Relaxed point defects in AgHg2BS4 (Pmn21)

Each is one defect in a periodic cell, named by the atoms that it adds and removes. Nearby atoms may have rearranged, and its site needn't be the most stable one. Unless it was free, the lattice is the bulk crystal's, which may come from another functional.

One Ag vacancy (Ag7B8Hg16S32), relaxed in r2SCAN:
63
Lattice="7.7957 6.6207 -6.4556 7.7957 -6.6207 -6.4556 -7.7957 -6.6207 -6.4556" pbc="T T T"
Hg 5.938 -4.686 -16.433
Hg 9.653 -4.686 -16.433
S 7.796 -6.044 -15.353
S 3.938 -5.347 -14.86
Hg 5.8 -2.04 -13.112
Hg 9.791 -2.04 -13.112
Hg 2.007 -8.733 -13.038
Hg 1.862 -1.873 -13.032
B 3.889 -5.369 -12.927
Ag 7.796 -5.602 -12.839
S 2.281 -11.201 -12.407
S 2.26 -4.464 -12.365
S 5.509 -4.502 -12.28
S 10.082 -4.502 -12.28
S 3.878 -7.172 -12.205
S 3.936 -0.558 -12.217
S 11.655 -0.558 -12.217
S 0 -7.846 -11.658
S 7.796 -1.272 -11.644
S 0 -0.94 -11.615
Hg -1.891 -4.624 -9.893
Hg 1.891 -4.624 -9.893
Hg 5.976 -4.68 -9.772
Hg 9.615 -4.68 -9.772
Hg 5.869 2.002 -9.822
Hg 9.722 2.002 -9.822
B 0 -7.873 -9.725
Ag -3.895 -7.587 -9.671
Ag 3.895 -7.587 -9.671
B 7.796 -1.262 -9.708
B 0 -1.208 -9.708
Ag 3.93 -0.946 -9.689
Ag 11.661 -0.946 -9.689
S -1.624 -8.767 -9.142
S 1.624 -8.767 -9.142
S -1.627 -2.099 -9.136
S 1.627 -2.099 -9.136
S 6.165 -2.131 -9.106
S 9.427 -2.131 -9.106
S 0 -6.079 -8.975
S 7.796 0.54 -8.984
S 7.796 -6.134 -8.828
S -3.854 -5.352 -8.414
S 3.854 -5.352 -8.414
S 3.857 1.274 -8.404
Hg 5.789 -2.112 -6.582
Hg -1.998 -1.98 -6.642
Hg 1.998 -1.98 -6.642
Hg 5.934 4.747 -6.576
B -3.841 -5.367 -6.474
B 3.841 -5.367 -6.474
Ag 7.796 1.001 -6.466
B 3.907 1.251 -6.471
Ag 0 -5.664 -6.449
S 5.514 -4.58 -5.952
S -2.221 -4.489 -5.874
S 2.221 -4.489 -5.874
S 5.535 2.157 -5.909
S 3.917 -0.551 -5.749
S 0 -1.239 -5.169
B 0 -1.234 -3.236
S -1.632 -2.118 -2.629
S 1.632 -2.118 -2.629

One S vacancy (Ag8B8Hg16S31), relaxed in r2SCAN:
63
Lattice="7.7957 6.6207 -6.4556 7.7957 -6.6207 -6.4556 -7.7957 -6.6207 -6.4556" pbc="T T T"
Hg 6.466 -4.92 -15.667
Hg 9.125 -4.92 -15.667
S 4.054 -5.258 -14.918
Hg 2.038 -2.007 -13.179
Hg 5.826 -1.804 -13.249
Hg 9.765 -1.804 -13.249
B 3.948 -5.38 -12.982
Ag 7.796 -5.356 -13.018
Hg 1.937 -8.858 -12.926
Ag 0 -12.09 -12.771
S 2.306 -4.504 -12.395
S 5.515 -4.42 -12.354
S 10.076 -4.42 -12.354
S 3.9 -7.189 -12.312
S 3.888 -0.563 -12.211
S 11.703 -0.563 -12.211
S 2.296 -11.194 -12.086
S 0 -7.725 -11.678
S 0 -1.368 -11.683
S 7.796 -1.384 -11.604
Hg -2.072 -4.752 -9.9
Hg 2.072 -4.752 -9.9
Hg 6.005 -4.551 -9.899
Hg 9.586 -4.551 -9.899
B 0 -1.848 -9.917
Hg 5.839 1.977 -9.907
Hg 9.752 1.977 -9.907
Ag 3.89 -7.527 -9.774
B 0 -7.772 -9.737
B 7.796 -1.236 -9.665
Ag 4.042 -0.854 -9.694
Ag 11.549 -0.854 -9.694
S -1.617 -8.684 -9.211
S 1.617 -8.684 -9.211
S -1.633 -2.097 -9.143
S 1.633 -2.097 -9.143
S 0 -5.956 -9.03
S 6.176 -2.09 -9.032
S 9.415 -2.09 -9.032
S 7.796 0.597 -9.02
S 7.796 -6.075 -8.905
S 3.742 1.363 -8.462
S -4.02 -5.331 -8.393
S 4.02 -5.331 -8.393
Hg 5.757 4.614 -6.723
Hg -1.958 -2.048 -6.573
Hg 1.958 -2.048 -6.573
Ag 0 -5.816 -6.486
B -3.955 -5.368 -6.452
B 3.955 -5.368 -6.452
Hg 5.859 -2.237 -6.471
Ag 7.796 1.077 -6.52
B 3.847 1.241 -6.526
S -2.258 -4.543 -5.94
S 2.258 -4.543 -5.94
S 3.896 -0.569 -5.856
S 5.49 2.116 -5.939
S 5.499 -4.573 -5.63
S 0 -1.064 -5.238
B 0 -1.21 -3.289
Ag 3.906 -0.906 -3.319
S -1.634 -2.11 -2.743
S 1.634 -2.11 -2.743

One interstitial H atom (Ag8B8HHg16S32, charge +1), loosely relaxed in r2SCAN:
65
Lattice="7.7957 6.6207 -6.4556 7.7957 -6.6207 -6.4556 -7.7957 6.6207 -6.4556" pbc="T T T"
B 7.798 5.331 -16.17
S 6.167 4.451 -15.622
S 9.422 4.477 -15.582
S 3.896 7.85 -14.868
Hg 5.828 4.653 -13.153
Hg 1.943 5.006 -13.24
Hg 2.063 11.236 -13.169
Hg 9.76 4.616 -13.099
Ag 7.824 0.887 -12.943
B 4.011 1.206 -12.916
B 11.653 1.25 -12.926
Ag 0 7.425 -12.877
B 3.915 7.862 -12.923
H 1.502 1.588 -12.742
S 5.611 2.095 -12.369
S 10.016 2.089 -12.37
S 2.267 8.714 -12.388
S 3.915 -0.56 -12.179
S 11.719 -0.543 -12.205
S 2.547 2.271 -12.196
S 3.934 6.079 -12.185
S 0.052 11.894 -11.657
S -0.031 5.153 -11.639
S 7.786 5.359 -11.639
Hg 9.702 1.927 -9.887
Hg -1.968 1.993 -9.904
Hg 5.925 1.957 -9.882
Hg -1.873 8.539 -9.87
Hg 1.927 8.587 -9.916
B 7.801 -1.28 -9.723
Ag 3.875 -0.982 -9.663
Ag 11.71 -0.986 -9.698
B 0.019 5.334 -9.704
B 7.803 5.342 -9.695
Ag -3.855 5.638 -9.655
Ag 3.94 5.668 -9.663
Hg 1.801 1.972 -9.625
S 6.174 -2.164 -9.191
S 9.422 -2.159 -9.158
S 9.438 4.466 -9.169
S -1.599 4.47 -9.113
S 1.673 4.492 -9.145
S 6.175 4.469 -9.139
S -0.082 0.49 -8.986
S 7.797 0.495 -8.97
S 0.037 7.118 -9.006
S 3.922 1.242 -8.402
S -3.872 7.864 -8.389
S 3.888 7.892 -8.415
Hg 5.734 -1.838 -6.785
Hg 2.03 4.668 -6.662
Hg 5.777 4.517 -6.643
Hg -1.986 4.649 -6.647
Ag 7.198 -5.997 -6.542
Ag 0.013 0.961 -6.451
B 3.896 1.223 -6.461
S 5.421 -4.406 -5.9
S -2.264 2.122 -5.917
S 2.284 2.124 -5.904
S 5.549 2.059 -5.895
S 3.873 -0.552 -5.717
S 0.021 5.3 -5.202
Hg -1.907 1.909 -3.453
Hg 1.943 1.911 -3.438
S 0.016 0.508 -2.502

One interstitial H atom (Ag8B8HHg16S32, charge -1), loosely relaxed in r2SCAN:
65
Lattice="7.7957 6.6207 -6.4556 7.7957 -6.6207 -6.4556 -7.7957 6.6207 -6.4556" pbc="T T T"
H 5.919 6.472 -17.104
B 6.777 5.857 -16.576
S 5.86 4.482 -15.584
S 9.536 4.546 -15.497
S 3.995 7.839 -14.845
Hg 10.124 4.601 -13.159
Hg 2.224 11.217 -13.203
Hg 6.006 4.756 -13.134
Hg 2.066 4.705 -13.023
Ag 7.766 0.914 -12.908
B 3.913 1.247 -12.934
B 11.747 1.172 -12.854
B 3.895 7.872 -12.908
Ag -0.05 7.689 -12.823
S 2.26 2.084 -12.403
S 5.524 2.143 -12.346
S 10.121 2.066 -12.343
S 2.285 8.739 -12.312
S 3.928 -0.534 -12.179
S 3.962 6.094 -12.152
S 11.73 -0.616 -12.129
S 7.946 5.276 -11.662
S 7.918 -1.301 -11.571
S 0.006 5.417 -11.624
S 0.018 11.737 -11.557
Hg 1.874 1.568 -10.013
Hg 5.955 1.85 -9.902
Hg 9.811 1.791 -9.89
Hg -1.616 8.604 -9.949
B 7.757 5.335 -9.74
B 0.02 5.443 -9.674
Ag 3.707 5.472 -9.663
Hg 2.261 8.882 -9.745
B 7.749 -1.293 -9.626
Ag 11.358 -1.073 -9.577
Ag 3.872 -0.86 -9.614
Hg -1.732 2.369 -9.56
S 6.125 4.467 -9.234
S 6.079 -2.089 -9.11
S 1.481 4.329 -9.141
S 9.356 4.384 -9.144
S -1.717 4.786 -9.088
S 9.262 -2.282 -8.995
S -0.126 0.519 -8.964
S 0.21 7.218 -8.976
S 7.822 0.491 -8.892
S 3.9 1.421 -8.39
S -3.764 7.953 -8.403
S 4.032 7.661 -8.347
Hg 2.166 4.665 -6.783
Hg 6.004 4.776 -6.778
Hg 5.887 -2.204 -6.582
Hg -1.834 4.714 -6.552
Ag 7.791 -5.92 -6.463
Ag -0.036 0.928 -6.383
B 3.914 1.25 -6.445
S 2.255 2.097 -5.911
S -2.274 2.152 -5.874
S 5.482 2.219 -5.902
S 5.586 -4.6 -5.752
S 4.041 -0.518 -5.702
Hg 2.04 1.837 -3.446
Hg -1.874 2.019 -3.364
Ag 3.64 -0.854 -3.207
S 0.03 0.499 -2.553

One interstitial H atom (Ag8B8HHg16S32, atomic moments summing to 0.8 μB), loosely relaxed in r2SCAN:
65
Lattice="7.7957 6.6207 -6.4556 7.7957 -6.6207 -6.4556 -7.7957 6.6207 -6.4556" pbc="T T T"
H 5.919 6.444 -17.059
B 6.814 5.832 -16.539
S 9.759 4.552 -15.607
S 5.955 4.443 -15.537
S 3.974 7.861 -14.838
Hg 9.926 4.578 -13.166
Hg 2.244 11.268 -13.23
Hg 5.864 4.788 -13.079
Hg 2.018 4.674 -13.025
Ag 0.008 0.688 -12.904
Ag 7.752 0.94 -12.89
B 11.752 1.191 -12.857
B 3.913 1.253 -12.928
B 3.884 7.897 -12.896
Ag -0.04 7.694 -12.833
S 2.25 2.085 -12.401
S 10.116 2.071 -12.338
S 5.515 2.159 -12.348
S 2.263 8.78 -12.346
S 11.72 -0.609 -12.162
S 3.929 -0.513 -12.153
S 3.902 6.126 -12.127
S 7.897 5.277 -11.664
S 7.896 -1.278 -11.584
S 0.005 5.432 -11.619
S 0.014 11.748 -11.545
Hg 1.84 1.681 -9.997
Hg -1.725 8.511 -9.98
Hg 9.786 1.808 -9.886
Hg 5.965 1.851 -9.92
Hg 2.116 8.786 -9.786
B 7.794 5.325 -9.728
B 0.043 5.432 -9.672
B 7.804 -1.283 -9.639
Ag 11.473 -1.027 -9.6
Ag 4.101 -0.846 -9.569
Hg -1.766 2.314 -9.624
Ag 3.802 5.508 -9.611
S 6.167 4.448 -9.208
S 9.399 4.397 -9.151
S 6.181 -2.158 -9.081
S 1.553 4.378 -9.146
S -1.674 4.735 -9.087
S 9.359 -2.236 -9.033
S 0.165 7.218 -8.96
S -0.078 0.475 -8.936
S 7.83 0.494 -8.897
S 3.874 1.418 -8.419
S -3.801 7.921 -8.407
S 3.994 7.732 -8.348
Hg 5.958 4.782 -6.76
Hg 2.102 4.621 -6.73
Hg -1.869 4.702 -6.56
Hg 5.84 -2.141 -6.549
B 3.891 1.237 -6.473
Ag -0.077 0.93 -6.373
S 2.234 2.075 -5.917
S -2.281 2.162 -5.857
S 5.469 2.188 -5.916
S 5.6 -4.579 -5.783
S 3.959 -0.539 -5.748
Hg -1.879 1.945 -3.378
Hg 2.01 1.853 -3.447
Ag 3.724 -0.881 -3.235
S 0.042 0.483 -2.532
